Relaxed structures: AuMn on amorphous HfO2

The learned potential PET-MAD made the oxide and the electrode by melting and quenching. DFT then relaxed the atoms toward forces of 0.1 eV/Å.

A periodic stack of oxide and electrode (Au42Hf42Mn42O84), relaxed in r2SCAN:
210
Lattice="10.5 0 0 0 10.5 0 0 0 26.9977" pbc="T T T"
Hf 3.789 5.656 0.115
O 8.771 3.031 0.185
Hf 5.305 0.079 0.389
O 1.139 2.118 0.88
O 6.869 9.139 0.887
Hf 6.803 6.998 1.015
O 0.033 7.699 1.175
O 5.427 5.637 1.533
O 8.896 0.717 1.619
O 3.268 4.207 1.617
O 0.502 4.612 1.593
O 3.018 6.796 1.656
O 4.466 9.422 1.819
O 1.72 9.826 1.772
Hf 10.222 9.604 1.971
O 5.922 1.076 2.146
O 8.401 6.387 2.258
Hf 1.805 3.162 2.517
Hf 10.362 6.199 2.572
Hf 2.949 8.594 2.78
O 6.391 7.629 2.963
Hf 6.693 9.609 2.968
Hf 4.15 5.376 3.065
O 8.719 8.833 3.17
Hf 8.951 1.825 3.396
O 2.813 1.647 3.47
O 1.069 7.529 3.609
O 10.387 0.228 3.709
Hf 4.816 1.674 3.699
O 0.172 2.955 3.706
O 5.15 3.729 3.76
O 2.437 4.577 4.078
O 3.998 7.141 4.101
O 7.868 3.325 4.193
O 7.694 0.54 4.258
Hf 7.952 7.08 4.291
O 5.114 10.239 4.257
O 9.514 5.594 4.375
O 2.335 9.53 4.618
Hf 1.333 0.903 5.048
O 6.387 6.019 5.177
O 7.161 8.821 5.184
Hf 6.269 3.897 5.543
Hf 9.52 3.851 5.545
O 9.598 7.983 5.525
Hf 9.028 9.974 5.505
O 9.736 1.715 5.574
O 5.616 1.902 5.61
Hf 1.154 8.096 5.551
Hf 4.546 6.895 5.986
O 2.254 2.366 6.051
Hf 2.438 4.336 6.073
Hf 5.97 10.271 6.106
O 2.504 6.688 6.246
O 0.505 9.976 6.265
O 4.458 4.771 6.357
O 0.539 4.597 6.57
O 4.808 8.728 6.591
O 7.919 4.124 6.683
O 7.812 10.458 7.091
Au 4.785 0.468 8.563
Au 0.677 1.849 8.705
Au 1.151 4.551 8.931
Mn 7.786 10.132 8.949
Au 7.827 4.716 8.961
Au 5.945 8.259 8.968
Au 0.765 7.405 9.141
Au 8.53 7.472 9.157
Au 2.315 9.863 9.247
Au 3.465 7.335 9.464
Au 10.153 9.948 9.626
Au 5.82 2.85 9.73
Au 8.684 2.174 9.815
Au 3.055 2.082 9.924
Mn 6.703 0.336 10.253
Au 3.62 4.706 10.284
Au 5.948 6.183 10.704
Au 9.771 5.431 10.796
Au 4.467 9.567 11.086
Mn 0.39 1.52 11.322
Mn 1.089 3.473 11.366
Mn 7.601 4.142 11.495
Au 1.778 6.299 11.648
Au 7.689 8.509 11.633
Mn 8.771 0.469 11.925
Mn 7.128 2.172 11.918
Mn 4.76 1.488 11.985
Mn 2.444 0.831 12.175
Au 0.545 9.399 12.173
Mn 5.466 4.02 12.284
Mn 3.315 3.118 12.483
Mn 9.349 2.913 12.664
Mn 6.415 10.411 12.743
Mn 4.255 5.986 12.839
Au 9.72 7.144 13.044
Au 2.918 8.326 12.989
Mn 0.36 4.764 13.174
Au 7.003 6.138 13.322
Mn 5.504 8.258 13.344
Mn 1.07 2.486 13.523
Mn 10.038 0.745 13.69
Mn 2.477 4.799 13.779
Mn 4.419 10.376 13.774
Mn 2.179 0.331 14.004
Mn 7.749 1.336 13.974
Mn 5.421 2.084 14.016
Mn 7.258 3.647 13.961
Mn 8.002 9.513 14.229
Mn 5.014 4.441 14.465
Mn 9.136 4.835 14.492
Mn 3.046 2.712 14.804
Mn 9.528 2.703 14.919
Mn 3.931 6.665 14.855
Mn 6.068 8.197 15.14
Au 0.113 9.113 15.102
Au 1.154 6.541 15.324
Mn 6.352 0.124 15.362
Mn 0.979 3.912 15.368
Au 8.553 7.17 15.575
Mn 8.849 0.536 15.726
Mn 4.014 0.945 15.695
Au 2.929 8.931 15.694
Mn 6.917 4.989 15.793
Au 0.959 1.274 16.018
Mn 7.068 2.609 16.041
Mn 3.2 4.798 16.144
Mn 4.971 3.044 16.243
Mn 5.19 6.03 16.51
Au 9.056 4.196 17.114
Au 7.837 9.269 17.379
Au 5.075 8.497 17.594
Au 5.586 0.746 17.754
Au 2.916 2.567 17.761
Au 1.118 4.896 17.929
Au 10.146 7.254 17.985
Au 8.242 1.52 18.091
Au 7.399 6.589 18.119
Au 2.462 7.397 18.06
Au 0.06 9.966 18.102
Au 2.843 10.317 18.079
Au 6.245 4.078 18.257
Au 0.317 2.271 18.539
Mn 3.736 5.027 18.499
Mn 4.832 6.385 19.015
O 5.657 1.464 20.016
Hf 4.36 2.873 20.308
O 8.405 0.024 20.356
O 3.049 4.529 20.623
O 0.234 5.188 20.733
O 5.844 8.938 20.676
O 5.028 6.471 20.844
O 7.73 6.599 20.844
Hf 1.234 3.528 20.977
Hf 6.608 0.153 21.142
Hf 10.174 0.015 21.167
O 2.898 1.985 21.347
O 10.416 2.007 21.454
O 1.647 9.904 21.582
O 5.38 3.897 21.779
Hf 9.312 6.002 21.792
O 9.958 8.4 21.898
Hf 6.419 7.599 21.966
Hf 4.032 5.513 22.294
O 7.349 1.568 22.514
O 8.732 4.108 22.455
Hf 3.083 0.427 22.722
O 5.024 0.44 22.702
O 2.282 6.358 22.694
Hf 1.368 8.159 22.68
O 7.157 9.424 22.938
Hf 6.9 3.423 22.968
O 1.084 3.575 23.015
O 9.757 0.293 23.135
O 4.998 6.996 23.433
O 8.038 7.015 23.413
O 3.118 8.979 23.411
Hf 9.883 2.397 23.512
O 10.464 6.313 23.524
O 3.492 4.329 23.89
Hf 8.997 8.893 23.886
Hf 6.553 0.585 24.294
Hf 1.491 5.138 24.331
O 5.59 2.484 24.423
O 0.584 8.778 24.36
O 2.605 1.248 24.5
O 7.116 4.696 24.512
O 8.117 2.278 24.708
O 9.999 4.1 24.85
Hf 8.825 5.904 25.022
Hf 4.089 8.164 25.034
O 8.151 10.177 25.206
Hf 3.778 2.848 25.286
O 5.241 9.832 25.392
O 0.125 1.726 25.547
O 2.631 6.669 25.545
O 9.179 7.791 25.648
O 2.164 3.964 26.016
O 0.289 5.856 26.143
Hf 6.971 3.57 26.165
O 2.496 9.172 26.173
Hf 0.714 7.892 26.268
Hf 1.771 0.558 26.503
O 6.712 1.378 26.538
O 4.979 4.023 26.465
O 5.118 7.124 26.491
Hf 8.873 0.999 26.553
O 7.705 5.536 26.742
Hf 0.186 3.686 26.776
O 3.688 1.308 26.862
O 10.433 10.002 26.877

A periodic stack of oxide and electrode (Au42Hf42Mn42O84), relaxed in r2SCAN:
210
Lattice="10.5 0 0 0 10.5 0 0 0 26.692" pbc="T T T"
O 9.508 1.611 0.212
O 6.934 8.801 0.163
Hf 5.315 3.148 0.315
O 9.455 7.753 0.334
Hf 7.779 0.253 0.392
O 4.234 1.356 0.565
Hf 2.552 7.459 0.911
O 3.959 9.043 0.895
O 1.602 0.883 1.039
O 6.976 2.026 0.977
O 1.076 5.786 1.081
O 3.634 3.754 1.341
O 9.285 10.081 1.641
O 6.952 6.778 1.849
Hf 5.644 8.383 1.766
O 4.157 6.732 1.946
Hf 10.313 1.463 2.019
Hf 2.964 1.954 2.101
O 5.994 4.117 2.078
O 9.387 3.435 2.163
O 6.607 10.124 2.206
Hf 9.974 8.279 2.309
O 1.494 8.498 2.258
Hf 0.269 4.798 2.74
O 9.376 6.295 2.782
O 1.242 2.858 2.878
Hf 7.475 2.998 2.901
Hf 4.262 4.974 2.883
O 3.385 0.442 3.441
O 0.499 0.249 3.596
O 8.75 1.388 3.598
O 2.291 5.242 3.555
O 3.749 2.971 3.777
Hf 7.511 6.521 3.833
O 8.462 8.501 3.793
O 5.88 8.067 3.914
O 6.256 1.752 4.003
Hf 7.352 10.345 4.087
O 7.922 4.5 4.209
O 0.415 7.909 4.322
Hf 1.966 9.581 4.348
O 5.38 5.361 4.519
O 3.051 7.807 4.795
O 0.312 4.789 4.908
Hf 4.534 1.281 5.011
Hf 2.254 3.542 5.061
Hf 10.128 1.064 5.346
Hf 1.587 6.458 5.351
O 5.895 10.223 5.462
O 1.46 1.906 5.639
Hf 4.789 8.458 5.601
O 8.403 6.646 5.658
O 8.653 10.183 5.708
O 3.45 10.101 5.78
Hf 9.593 8.33 5.856
O 0.693 9.826 5.976
O 9.227 2.654 6.113
O 4.148 2.904 6.165
Hf 8.686 4.51 6.17
O 2.842 5.137 6.225
Hf 5.009 4.879 6.457
O 6.853 4.345 6.772
O 5.153 6.91 6.753
O 0.469 7.128 6.773
Au 3.658 10.123 8.188
Au 0.728 10.277 8.227
Au 2.449 2.05 8.355
Au 9.6 6.228 8.641
Au 6.669 7.274 8.637
Au 8.664 1.151 8.707
Au 8.863 8.844 8.776
Au 0.748 4.092 8.866
Au 6.282 10.081 9.213
Au 4.186 3.832 9.333
Au 8.578 3.817 9.265
Au 3.813 7.611 9.313
Mn 0.422 1.738 10.017
Au 1.12 7.909 9.956
Au 6.451 2.283 10.125
Au 6.219 5.202 10.313
Mn 2.178 0.266 10.42
Mn 4.265 0.695 10.449
Mn 10.089 10.2 10.601
Au 2.272 5.427 10.653
Mn 8.312 7.008 10.796
Mn 5.86 8.17 10.97
Mn 2.408 2.568 11.061
Mn 8.361 0.795 11.323
Mn 4.348 6.547 11.69
Mn 3.913 8.953 11.661
Mn 7.854 9.122 11.672
Mn 4.345 2.498 11.842
Mn 5.781 0.007 11.933
Mn 10.071 7.854 12.042
Mn 0.591 1.24 12.138
Au 8.287 4.43 12.095
Mn 1.457 9.452 12.064
Au 0.401 3.855 12.153
Mn 6.939 6.827 12.384
Mn 2.088 7.356 12.499
Mn 3.343 0.507 12.716
Mn 9.251 1.888 13.027
Mn 9.735 9.868 12.987
Au 6.726 2.257 13.06
Au 5.585 4.651 13.079
Mn 9.518 6.418 13.236
Au 2.82 4.778 13.385
Mn 5.834 8.692 13.396
Mn 2.207 2.282 13.461
Mn 4.46 7.047 13.564
Mn 8.226 8.154 13.747
Mn 7.636 0.038 13.788
Mn 3.122 9.065 13.884
Mn 4.349 2.373 14.085
Mn 1.249 0.176 14.16
Mn 5.199 0.255 14.177
Mn 0.836 8.328 14.227
Mn 0.399 2.547 14.704
Au 8.537 3.91 14.89
Au 0.535 5.186 14.962
Au 6.632 6.539 15.114
Mn 9.156 1.255 15.223
Mn 9.659 9.827 15.248
Mn 3.109 0.718 15.325
Au 2.637 6.822 15.415
Mn 7.237 9.36 15.443
Au 4.619 4.505 15.66
Mn 2.531 2.73 15.767
Au 9.475 7.285 15.843
Au 6.528 1.678 15.924
Au 4.637 8.796 15.92
Mn 1.573 9.299 16.034
Mn 0.904 0.964 16.392
Mn 0.404 3.337 16.827
Au 9.187 4.976 17.547
Au 8.829 1.931 17.586
Au 6.603 4.103 17.623
Au 2.39 4.844 17.602
Au 4.325 2.498 17.667
Au 4.804 6.446 17.668
Au 8.792 9.625 17.687
Au 7.405 7.099 17.892
Au 6.123 9.72 17.937
Au 3.439 10.404 17.888
Mn 1.578 2.237 18.024
Au 2.399 7.646 18.102
Au 10.239 7.316 18.531
Au 0.832 9.946 18.533
O 8.857 2.136 19.812
O 1.537 2.196 19.937
O 6.686 9.853 20.14
Hf 8.271 4.408 20.178
O 5.185 1.958 20.32
Hf 3.301 1.328 20.54
Hf 7.203 1.234 20.623
O 4.624 7.577 20.681
O 4.931 4.751 20.823
O 7.603 6.077 20.87
O 0.457 10.467 20.889
O 2.082 5.245 20.967
O 10.018 4.071 21.097
Hf 10.404 1.918 21.245
O 7.187 3.256 21.349
O 3.538 10.097 21.321
O 9.969 7.089 21.359
Hf 5.311 9.218 21.411
Hf 3.734 6.086 21.63
Hf 5.263 3.305 22.046
Hf 0.378 8.826 21.978
O 8.686 1.021 22.096
Hf 0.539 5.547 22.108
O 3.423 2.268 22.313
O 6.138 0.708 22.363
O 1.894 7.454 22.361
Hf 7.995 6.968 22.6
O 6.4 8.463 22.958
O 9.15 8.682 23.024
O 0.706 2.207 23.108
O 3.972 4.538 23.169
O 9.098 5.397 23.271
O 6.511 5.609 23.573
O 4.147 7.053 23.576
Hf 7.493 1.157 23.768
O 1.438 4.816 23.811
O 0.94 9.42 23.836
O 6.424 2.889 23.892
Hf 2.529 3.099 23.993
Hf 2.419 7.922 24.32
O 8.893 2.58 24.41
Hf 7.881 4.32 24.465
O 0.476 6.992 24.632
Hf 4.807 5.507 24.81
O 3.955 9.373 24.831
O 7.951 7.586 24.852
Hf 5.903 8.723 24.912
O 2.195 1.26 25.009
Hf 9.8 8.591 25.006
O 9.1 0.004 25.135
Hf 0.057 1.638 25.11
O 6.534 0.179 25.283
O 4.052 3.636 25.441
O 0.937 3.344 25.74
Hf 0.654 5.316 25.771
O 2.791 6.385 25.78
O 9.084 5.2 25.997
O 5.575 7.038 26.002
O 6.492 4.677 26.063
O 1.715 8.827 26.216
Hf 2.981 10.479 26.312
Hf 7.691 6.641 26.645

A periodic stack of oxide and electrode (Au42Hf42Mn42O84), relaxed in r2SCAN:
210
Lattice="10.5 0 0 0 10.5 0 0 0 26.6164" pbc="T T T"
Hf 8.669 7.005 0.035
Hf 2.993 10.019 0.045
O 1.353 0.716 0.072
O 7.946 3.076 0.401
Hf 1.326 4.454 0.409
Hf 6.217 9.598 0.743
O 7.498 5.633 0.945
O 4.924 2.833 1.031
O 10.149 5.958 0.992
O 0.003 3.066 1.054
O 4.543 0.306 1.207
O 2.235 6.12 1.276
O 4.795 6.098 1.432
Hf 10.439 0.894 1.488
Hf 6.731 1.931 1.508
O 7.738 8.094 1.567
O 10.212 9.314 1.554
O 7.654 0.102 1.853
O 2.618 3.743 1.857
Hf 8.91 4.318 1.852
Hf 1.081 7.8 1.937
O 2.541 9.22 1.984
O 5.387 8.588 2.325
O 1.667 1.194 2.522
Hf 6.501 6.673 2.47
Hf 3.699 2.138 2.695
O 8.355 2.549 2.848
Hf 3.43 5.394 2.908
Hf 8.618 9.223 3.197
O 5.726 1.606 3.31
O 7.734 5.229 3.345
O 10.311 4.669 3.477
O 2.435 7.259 3.512
O 10.07 7.667 3.544
O 9.998 0.369 3.567
Hf 3.822 8.909 3.603
O 4.412 3.794 3.737
O 4.987 6.543 3.939
O 3.667 0.406 4.024
O 7.507 7.705 4.154
Hf 1.464 0.703 4.462
O 2.339 2.585 4.529
O 7.696 0.043 4.641
Hf 9.015 6.144 4.631
Hf 8.702 1.847 4.676
O 2.448 5.177 4.811
O 1.902 9.241 4.944
Hf 5.689 0.678 5.086
O 5.27 9.128 5.14
Hf 0.694 4.002 5.234
O 0.09 1.951 5.451
O 9.005 3.96 5.555
Hf 1.869 7.255 5.563
O 7.013 2.305 5.72
Hf 3.77 3.707 5.742
Hf 5.687 7.097 5.725
O 0.229 6.013 5.823
O 7.576 6.122 6.131
O 5.369 4.897 6.158
O 3.689 7.192 6.206
O 4.482 1.865 6.252
Hf 7.236 4.148 6.604
O 2.035 3.682 6.912
Au 10.16 1.564 8.15
Mn 4.089 1.798 8.184
Mn 2.339 2.424 8.219
Au 0.32 8.198 8.15
Au 2.063 10.377 8.206
Au 5.056 9.801 8.398
Au 7.173 1.143 8.55
Au 6.223 7.08 8.55
Au 2.947 7.826 8.931
Au 8.618 3.664 8.994
Au 8.133 9.066 9.006
Au 5.8 3.645 9.056
Au 9.028 6.373 9.12
Mn 10.311 10.201 9.932
Au 0.924 3.972 9.996
Au 4.226 5.717 10.24
Mn 1.378 1.378 10.289
Au 3.508 2.942 10.54
Mn 5.076 8.219 10.564
Au 0.927 6.652 10.69
Mn 3.52 9.889 10.652
Mn 6.189 10.31 10.739
Mn 9.97 1.92 10.961
Au 7.065 6.083 11.081
Mn 1.235 9.352 11.075
Au 7.297 2.254 11.251
Mn 9.387 8.19 11.268
Mn 8.508 10.348 11.345
Au 9.272 4.473 11.63
Mn 3.028 7.913 11.73
Mn 4.949 1.183 11.824
Mn 7.024 8.562 11.917
Mn 2.589 0.981 12.051
Au 5.484 4.024 12.274
Au 2.485 5.011 12.364
Mn 4.865 9.272 12.537
Mn 0.317 0.276 12.696
Mn 0.645 2.67 12.779
Mn 8.653 7.156 12.894
Au 5.041 6.713 13.029
Mn 0.449 8.162 12.979
Mn 8.879 1.412 13.136
Mn 2.508 9.465 13.246
Mn 6.775 0.321 13.255
Mn 3.373 2.667 13.318
Mn 8.912 9.458 13.44
Mn 4.29 0.559 13.838
Au 0.039 5.519 13.814
Au 7.974 3.875 13.951
Mn 6.607 8.649 14.099
Mn 5.807 2.261 14.303
Mn 1.793 1.214 14.353
Au 2.359 6.998 14.679
Mn 4.347 8.762 14.728
Mn 10.159 2.593 14.829
Mn 1.032 9.477 14.845
Mn 9.955 0.51 14.93
Au 4.626 4.657 14.902
Au 1.908 3.9 15.014
Au 7.083 6.231 14.971
Mn 7.687 1.591 15.218
Au 9.593 7.707 15.296
Mn 5.683 0.009 15.433
Mn 3.796 2.009 15.52
Mn 7.924 9.947 15.506
Mn 3.077 10.175 15.789
Au 8.409 3.657 16.829
Au 6.236 8.311 16.812
Au 1.123 1.115 16.936
Au 5.681 3.221 17.085
Mn 1.771 6.026 17.158
Au 4.408 6.037 17.342
Au 1.138 8.649 17.275
Mn 3.072 3.741 17.353
Au 8.968 1.061 17.539
Au 0.516 3.73 17.458
Au 9.728 6.155 17.609
Au 6.305 0.579 17.819
Au 7.047 5.805 17.753
Au 8.861 8.827 17.771
Au 3.81 8.898 17.882
Au 3.633 1.204 18.011
Mn 2.431 6.65 18.822
Mn 2.957 4.395 19.119
O 4.168 7.817 20.13
O 1.3 7.352 20.206
O 1.67 3.58 20.324
O 4.379 4.054 20.291
O 6.816 6.15 20.387
O 0.754 0.354 20.65
O 6.716 2.717 20.812
O 9.248 8.543 20.803
Hf 4.72 6.018 20.898
Hf 1.156 5.512 21.088
O 6.599 9.872 21.058
O 9.194 2.216 21.228
Hf 7.782 4.471 21.248
O 9.704 4.959 21.197
Hf 0.66 9.011 21.306
Hf 4.554 9.354 21.338
Hf 0.629 2.178 21.362
Hf 7.569 7.849 21.444
O 3.995 1.028 21.562
Hf 7.555 1.103 21.798
Hf 4.912 2.825 21.866
O 3.033 5.608 22.05
O 2.615 9.317 22.066
O 5.485 7.616 22.295
O 5.775 4.766 22.36
O 8.025 6.205 22.645
O 0.958 4.011 22.832
O 0.596 6.644 22.868
O 6.253 1.786 23.124
O 1.275 1.417 23.209
O 8.091 3.812 23.226
O 7.621 8.791 23.291
O 0.013 9.227 23.279
Hf 3.119 0.465 23.428
O 4.816 9.824 23.4
O 8.58 0.876 23.584
O 3.764 3.201 23.566
Hf 9.813 5.049 23.639
Hf 2.514 4.889 23.913
Hf 6.718 5.213 24.116
Hf 5.839 8.404 24.254
O 3.024 6.872 24.407
Hf 1.247 7.891 24.486
Hf 8.976 9.612 24.566
O 2.217 9.674 24.676
O 9.73 3.213 24.883
Hf 7.799 2.243 25.028
O 5.579 6.547 25.042
Hf 0.557 1.792 25.061
O 6.141 3.578 25.114
O 0.86 5.488 25.135
O 8.459 5.779 25.079
O 3.726 1.054 25.305
O 10.001 8.116 25.543
O 1.972 3.095 25.595
Hf 4.313 2.921 25.724
O 3.53 4.83 25.839
O 7.358 8.751 25.752
O 9.443 0.729 25.932
O 4.679 8.725 26.095
O 6.623 0.971 26.211
Hf 3.766 6.777 26.376
O 2.033 8.057 26.512

A periodic stack of oxide and electrode (Au42Hf42Mn42O84), relaxed in r2SCAN:
210
Lattice="10.5 0 0 0 10.5 0 0 0 26.9477" pbc="T T T"
O 9.292 8.023 0.152
O 4.975 10.442 0.22
Hf 3.516 1.578 0.289
Hf 3.35 6.742 0.267
O 1.555 1.027 0.645
Hf 7.618 6.853 0.75
O 8.907 2.604 0.907
O 9.355 5.66 1.057
O 1.656 5.999 1.19
O 7.485 9.81 1.207
O 5.803 2.437 1.405
O 4.199 5.335 1.483
O 3.442 8.417 1.464
O 6.995 4.969 1.728
O 5.896 7.396 1.749
Hf 7.559 1.36 1.828
O 3.268 2.997 1.77
O 0.961 9.157 1.751
Hf 5.318 9.386 1.868
Hf 9.502 9.143 2.094
O 3.659 0.494 2.304
Hf 9.119 4.144 2.314
O 0.538 3.298 2.392
Hf 2.32 4.661 2.516
O 8.38 7.529 2.632
O 9.069 0.389 2.954
Hf 5.521 5.603 3.029
O 6.117 0.528 3.129
Hf 2.424 9.6 3.128
Hf 4.561 2.201 3.244
O 7.875 2.763 3.219
O 4.594 9.064 3.804
O 3.554 5.838 3.915
O 1.349 0.575 4.027
O 5.725 3.823 4.091
O 0.991 4.948 4.123
O 2.949 3.273 4.2
O 8.715 5.049 4.206
O 10.022 8.725 4.169
Hf 0.999 2.484 4.307
O 6.149 6.81 4.551
Hf 8.132 7.379 4.571
O 2.328 8.452 4.895
Hf 9.164 0.203 5.021
O 4.411 1.243 5.021
O 9.624 2.274 5.005
O 7.604 9.251 4.983
Hf 7.518 3.185 5.179
Hf 5.808 10.354 5.157
Hf 4.261 7.615 5.34
O 7.362 1.212 5.601
Hf 2.725 4.852 5.675
Hf 10.211 5.023 5.802
O 9.435 6.953 6.029
Hf 0.578 8.225 5.975
O 1.163 3.535 6.162
O 1.35 6.239 6.244
O 5.088 8.993 6.41
O 4.052 6.048 6.51
O 10.281 9.978 6.461
O 8.502 4.218 6.632
Au 3.528 1.552 7.108
Au 5.68 3.126 7.704
Mn 7.769 4.501 8.326
Au 5.893 6.313 8.736
Au 1.738 10.395 8.815
Au 0.796 7.825 8.914
Au 0.471 5.044 9.004
Au 5.105 0.039 9.104
Au 0.17 2.199 9.11
Au 3.26 5.226 9.086
Au 3.581 8.102 9.099
Au 7.513 1.461 9.194
Au 3.017 2.36 9.548
Mn 8.617 3.841 9.714
Au 8.838 6.678 9.761
Au 9.359 9.83 9.82
Au 5.882 4.128 10.35
Au 6.702 8.315 10.365
Mn 3.249 0.054 10.967
Mn 9.211 1.763 11.245
Au 0.458 3.806 11.544
Au 2.831 6.832 11.499
Mn 4.378 8.908 11.471
Mn 6.171 0.049 11.588
Mn 0.531 0.336 11.619
Mn 4.685 1.775 11.608
Mn 7.024 2.199 11.612
Au 3.366 4.1 11.686
Au 0.298 8.114 11.841
Au 8.292 4.966 11.991
Mn 2.147 1.603 12.197
Mn 8.434 9.051 12.177
Au 5.769 6.314 12.367
Mn 8.45 0.395 12.852
Mn 5.95 3.663 12.998
Mn 2.163 9.62 12.956
Mn 6.205 8.992 13.127
Mn 4.222 0.169 13.248
Mn 10.492 1.891 13.343
Mn 8.181 2.765 13.472
Au 1.16 6.041 13.475
Mn 4.08 8.083 13.502
Mn 4.169 2.572 13.74
Mn 6.372 0.995 13.821
Mn 0.105 10.085 13.796
Mn 1.957 3.525 13.893
Mn 3.768 5.384 13.938
Au 9.003 6.799 13.921
Mn 9.997 4.118 14.014
Mn 2.054 1.131 14.393
Mn 7.293 4.73 14.489
Au 8.169 9.227 14.889
Mn 8.998 1.285 15.114
Au 6.233 7.008 15.137
Mn 5.268 9.494 15.075
Mn 2.978 9.631 15.118
Mn 6.462 2.681 15.168
Mn 4.803 4.508 15.264
Mn 4.413 1.095 15.453
Mn 0.49 2.632 15.547
Au 0.716 7.987 15.453
Mn 8.695 3.426 15.736
Mn 1.989 4.929 15.722
Mn 3.014 3.045 15.917
Mn 10.403 5.185 15.851
Au 3.479 7.156 15.878
Mn 0.586 0.165 15.957
Au 6.872 0.547 16.665
Mn 2.374 1.081 16.808
Au 8.819 6.964 16.916
Au 6.755 4.87 17.089
Mn 1.904 9.282 17.422
Au 5.064 2.46 17.602
Au 9.06 9.583 17.559
Au 4.422 10.03 17.635
Au 9.425 1.777 17.666
Au 3.935 4.924 17.742
Au 6.449 8.21 17.717
Au 1.438 3.068 18.188
Au 9.338 4.519 18.167
Au 1.352 5.804 18.153
Mn 0.612 8.243 18.169
Au 3.728 7.53 18.569
Au 2.556 0.716 19.305
O 9.192 1.083 19.91
O 0.543 8.271 20.042
O 8.292 4.027 20.271
Hf 0.099 10.244 20.348
O 6.211 2.138 21.146
O 3.279 3.759 21.08
O 5.781 5.383 21.092
O 1.725 5.647 21.085
O 3.934 7.79 21.052
Hf 8.211 2.274 21.176
Hf 3.896 5.806 21.244
O 6.576 9.278 21.229
O 8.629 7.081 21.306
O 3.638 0.46 21.462
Hf 0.188 6.874 21.491
Hf 7.656 5.301 21.701
O 9.356 9.635 21.782
Hf 4.425 2.337 21.869
Hf 1.26 3.737 21.875
Hf 4.764 9.322 21.922
O 1.058 0.242 22.1
O 10.176 2.428 22.162
O 9.986 5.04 22.188
Hf 7.787 8.507 22.535
O 7.917 1.159 22.98
O 7.868 3.748 23.068
O 0.939 7.627 23.083
O 2.622 2.397 23.173
Hf 9.853 0.555 23.345
O 3.788 6.022 23.301
O 7.164 6.559 23.323
Hf 2.511 0.419 23.528
O 5.027 3.403 23.486
O 3.334 9.053 23.513
O 4.841 0.733 23.653
O 1.292 4.315 23.749
O 5.879 8.661 23.655
Hf 6.577 2.172 24.162
Hf 9.721 4.212 24.163
Hf 2.479 7.304 24.217
O 8.796 9.373 24.208
O 0.818 10.47 24.666
O 9.832 2.126 24.827
Hf 3.224 3.93 24.77
O 9.674 6.094 24.82
Hf 5.882 6.708 24.829
Hf 4.998 9.817 25.202
O 6.793 0.438 25.405
O 3.06 0.08 25.646
O 2.262 5.71 25.602
O 4.193 7.814 25.599
O 7.268 3.182 25.684
O 4.672 5.231 25.784
O 4.648 2.694 25.943
O 2.162 2.79 26.03
Hf 8.165 9.622 26.048
O 1.543 7.905 26.093
O 6.714 8.193 26.099
O 10.469 4.2 26.211
O 7.036 5.711 26.172
Hf 0.171 6.201 26.501
Hf 1.211 9.837 26.589
Hf 0.128 2.294 26.666
O 9.791 0.086 26.91
Hf 5.99 4 26.884
